Relaxed surfaces of ReMoO6 (Fm-3m)

Miller indices refer to the conventional cell with roughly a = 7.5 Å. A slab's termination, or an adsorbate's site, needn't be the most stable one. Unless it was free, the lattice is the bulk crystal's, which may come from another functional.

A (111) slab (6 Mo, 36 O and 6 Re atoms), relaxed in r2SCAN+U with the first 22 atoms held:
48
Lattice="5.3275 0 0 0 9.2275 0 0 0 27.6296" pbc="T T F"
O 1.319 2.315 11.64
O 4.009 2.315 11.64
O 0 4.598 11.64
O 1.345 6.928 11.64
O 3.982 6.928 11.64
O 2.664 9.212 11.64
Re 0 3.076 12.717
Re 2.664 7.69 12.717
O 0 1.553 13.793
O 1.319 3.837 13.793
O 4.009 3.837 13.793
O 2.664 6.167 13.793
O 1.345 8.451 13.793
O 3.982 8.451 13.793
Mo 0 0 14.891
Mo 2.664 4.614 14.891
O 1.345 0.777 15.99
O 3.982 0.777 15.99
O 2.664 3.061 15.99
O 1.319 5.39 15.99
O 4.009 5.39 15.99
O 0 7.674 15.99
O 2.673 4.655 6.865
O 0.285 0.16 6.962
O 3.361 8.098 7.782
Re 4.748 8.905 8.336
Re 2.678 4.686 8.556
O 2.713 3.099 9.22
O 1.241 5.405 9.21
O 4.047 5.546 9.202
O 4.162 1.012 9.325
O 1.509 0.813 9.382
O 0.222 7.711 9.373
Mo 2.543 1.454 10.597
Mo 0.007 6.175 10.71
Re 2.666 1.581 16.976
Re 5.325 5.996 17.07
O 0.003 4.669 18.148
O 1.425 2.362 18.175
O 3.914 2.363 18.17
O 2.666 0.149 18.286
O 1.279 6.888 18.269
O 4.045 6.886 18.268
Mo 2.662 7.73 19.002
Mo 0.003 2.088 19.327
O 0.004 0.436 19.746
O 0.003 3.017 20.734
O 2.663 7.681 20.679

A (111) slab (3 Mo, 18 O and 3 Re atoms), relaxed in r2SCAN+U with the first 8 atoms held:
24
Lattice="5.3275 0 0 -2.6637 4.6137 0 0 0 26.5314" pbc="T T F"
Mo 2.664 1.538 11.64
O -1.319 2.315 12.738
O 1.319 2.315 12.738
O 0 4.598 12.738
Re 0 3.076 13.815
O 0 1.553 14.891
O -1.319 3.837 14.891
O 1.319 3.837 14.891
Mo 0 3.076 7.611
O 0 1.385 8.082
O -1.464 3.921 8.082
O 1.464 3.921 8.082
Re 0 0 9.507
O 1.328 0.766 10.42
O 4 0.766 10.42
O 2.664 3.081 10.42
Mo 0 0 16.284
O 1.349 0.779 17.109
O 3.978 0.779 17.109
O 2.664 3.056 17.109
Re 2.664 1.538 18.598
O -1.33 2.308 19.335
O 1.33 2.308 19.335
O 0 4.611 19.335

A (211) slab (7 Mo, 42 O and 7 Re atoms), relaxed in r2SCAN+U with the first 20 atoms held:
56
Lattice="5.3275 0 0 0 13.0496 0 0 0 25.3607" pbc="T T F"
Re 2.664 0 11.142
O 0 3.273 11.127
Mo 2.664 6.525 11.142
O 0 9.776 11.158
O 1.345 1.077 11.904
O 3.982 1.077 11.904
O 1.319 7.623 11.919
O 4.009 7.623 11.919
Mo 0 2.175 12.68
O 2.664 5.427 12.696
Re 0 8.7 12.68
O 2.664 11.973 12.665
O 1.319 9.776 13.442
O 4.009 9.776 13.442
O 1.345 3.273 13.457
O 3.982 3.273 13.457
O 0 1.077 14.234
Re 2.664 4.35 14.218
O 0 7.623 14.203
Mo 2.664 10.875 14.218
O 2.632 8.338 6.631
O 2.744 1.825 6.69
O 5.162 11.771 8.038
O 0.101 5.405 8.12
Mo 2.586 2.286 8.3
Re 2.819 8.772 8.25
O 1.017 3.06 8.648
O 4.428 9.346 8.58
O 1.696 9.999 8.713
O 3.807 3.463 8.81
O 2.525 7.397 9.282
O 2.745 0.89 9.431
Re 0 4.498 9.57
Mo 5.321 11.058 9.569
O 1.411 5.33 10.36
O 4.091 5.522 10.389
O 3.884 11.844 10.357
O 1.25 12.051 10.369
O 4.078 5.349 14.991
O 1.443 5.556 15.004
O 1.236 11.877 14.971
O 3.917 12.07 15.001
Mo 0.006 6.341 15.792
Re 0 12.901 15.791
O 2.583 3.46 15.929
O 2.802 10.003 16.079
O 1.521 0.887 16.551
O 3.631 7.401 16.647
O 4.311 1.29 16.713
O 0.9 8.053 16.781
Mo 2.741 2.064 17.06
Re 2.509 8.627 17.11
O 5.226 11.994 17.241
O 0.165 5.629 17.323
O 2.584 2.525 18.671
O 2.695 9.061 18.73

A (110) slab (4 Mo, 24 O and 4 Re atoms), relaxed in r2SCAN+U with the first 12 atoms held:
32
Lattice="5.3275 0 0 0 7.5342 0 0 0 25.2614" pbc="T T F"
Re 0 0 11.299
O 0 1.865 11.299
Mo 0 3.767 11.299
O 0 5.669 11.299
O 1.319 0 12.617
O 4.009 0 12.617
O 1.345 3.767 12.644
O 3.982 3.767 12.644
Mo 2.664 0 13.963
O 2.664 1.902 13.963
Re 2.664 3.767 13.963
O 2.664 5.632 13.963
O 2.636 7.045 7.143
O 2.618 4.112 7.165
O 2.724 1.767 8.399
Re 2.69 3.468 8.73
Mo 2.659 7.147 8.826
O 2.64 5.476 9.328
O 4.18 3.625 9.673
O 1.279 3.526 9.785
O 1.236 0.122 9.862
O 4.111 0.079 9.854
O 1.428 3.875 15.397
O 3.881 3.861 15.411
O 1.446 7.334 15.53
O 3.872 7.349 15.537
O 0.007 1.71 15.935
Mo 0 3.381 16.436
Re 5.325 7.236 16.535
O 5.316 5.535 16.867
O 0.002 0.349 18.101
O 0.011 3.278 18.12

A (311) slab (10 Mo, 60 O and 10 Re atoms), relaxed in r2SCAN+U with the first 26 atoms held:
80
Lattice="9.2275 0 0 3.0758 10.2014 0 0 0 25.9608" pbc="T T F"
Re 1.538 2.318 11.271
Re 3.076 7.419 11.271
O 2.299 0.712 11.833
O 3.061 3.237 11.833
O 3.837 5.812 11.833
O 4.598 8.337 11.833
O 6.913 0.698 11.856
O 8.451 5.799 11.856
Mo 4.614 4.173 12.407
Mo 6.152 9.274 12.407
O 4.629 0.009 12.98
O 0.777 2.548 12.958
O 5.39 2.534 12.98
O 6.167 5.11 12.98
O 2.315 7.649 12.958
O 6.928 7.635 12.98
Re 6.152 0.927 13.543
Re 7.69 6.028 13.543
O 7.674 1.846 14.105
O 3.837 4.407 14.128
O 8.451 4.421 14.105
O 9.212 6.946 14.105
O 5.375 9.508 14.128
O 9.989 9.522 14.105
Mo 9.227 2.782 14.678
Mo 10.765 7.883 14.678
O 2.442 2.005 6.602
O 4.025 6.889 6.618
O 6.94 3.461 7.421
O 6.345 8.159 7.884
Mo 3.311 1.836 8.028
Mo 4.917 6.972 8.037
O 4.186 0.239 8.114
O 4.524 3.114 8.176
O 8.519 0.302 8.403
O 9.82 5.335 8.379
O 5.666 5.441 8.412
Re 6.338 3.601 9.006
Re 7.728 8.786 9.069
O 9.309 9.495 9.338
O 8.238 7.135 9.422
O 2.247 1.953 9.468
O 3.889 7.341 9.457
O 6.682 1.95 9.575
O 7.726 4.399 9.751
Mo 7.877 0.416 9.958
Mo 9.365 5.491 9.998
O 6.863 9.129 10.517
O 5.285 3.966 10.615
O 10.803 6.558 10.584
O 9.21 1.476 10.679
O 10.132 3.943 10.658
O 11.611 9.048 10.699
O 1.479 3.8 15.238
O 5.532 1.122 15.303
O 0.812 1.205 15.329
O 2.36 6.309 15.297
O 3.006 8.901 15.314
O 7.043 6.247 15.405
Re 2.95 4.645 15.868
Re 4.5 9.783 15.878
O 3.697 2.907 16.243
O 3.197 0.249 16.305
O 5.242 7.99 16.403
O 4.736 5.379 16.514
O 8.546 3.162 16.624
O 9.937 7.916 16.603
Mo 6.059 6.499 16.816
Mo 4.369 1.424 16.961
O 2.429 4.843 17.489
O 4.033 9.967 17.519
O 6.071 2.565 17.704
O 7.431 7.664 17.922
O 8.832 10.137 17.876
Re 7.513 3.452 17.995
Re 9.017 8.425 17.988
O 7.052 5.163 18.079
O 3.855 1.54 18.57
O 8.247 2.971 19.437
O 9.819 8.007 19.414
